Relaxed structures: P63mc AlN(11-20) on C2/c Nb2O5(100)

1 cell of AlN(11-20) on 1 of Nb2O5(100), with [0001] along [010]; the film is strained by +3.2% and −2.1% in the plane and −0.2% along its normal. The learned potential PET-MAD placed the film on the substrate, for up to three pairs of terminations. DFT then relaxed up to 6 Å on each side of the interface, with the rest of the substrate held and the rest of the film rigid, and the same atoms of each slab alone.

The strained slab of P63mc AlN(11-20) alone (24 Al and 24 N atoms), relaxed in r2SCAN+rVV10:
48
Lattice="4.868 0 0 0 5.5447 0 0 0 30.24" pbc="T T F"
N 1.474 1.458 6.639
N 3.907 5.189 6.639
Al 3.241 1.305 6.808
Al 0.807 5.342 6.808
Al 0.901 2.417 8.113
Al 3.335 4.23 8.113
N 3.88 2.416 8.154
N 1.446 4.231 8.154
N 1.433 1.468 9.706
Al 3.327 1.465 9.721
Al 0.893 5.182 9.721
N 3.868 5.179 9.705
Al 0.893 2.406 11.251
N 3.87 2.417 11.256
N 1.437 4.231 11.256
Al 3.327 4.241 11.251
N 1.435 1.461 12.8
Al 3.327 1.469 12.8
Al 0.893 5.179 12.8
N 3.87 5.187 12.799
Al 0.893 2.407 14.347
N 3.87 2.415 14.347
N 1.435 4.233 14.347
Al 3.327 4.242 14.347
N 1.435 1.461 15.894
Al 3.327 1.469 15.894
Al 0.893 5.179 15.894
N 3.87 5.187 15.893
Al 0.893 2.407 17.441
N 3.87 2.415 17.441
N 1.435 4.233 17.441
Al 3.327 4.242 17.441
N 1.436 1.459 18.984
Al 3.326 1.467 18.982
Al 0.892 5.181 18.982
N 3.87 5.189 18.984
Al 0.895 2.41 20.511
N 3.868 2.406 20.531
N 1.433 4.241 20.531
Al 3.328 4.238 20.511
N 1.446 1.46 22.084
Al 3.335 1.457 22.121
Al 0.901 5.191 22.12
N 3.88 5.187 22.084
Al 0.807 2.576 23.421
Al 3.24 4.072 23.42
N 3.912 2.417 23.591
N 1.477 4.232 23.591
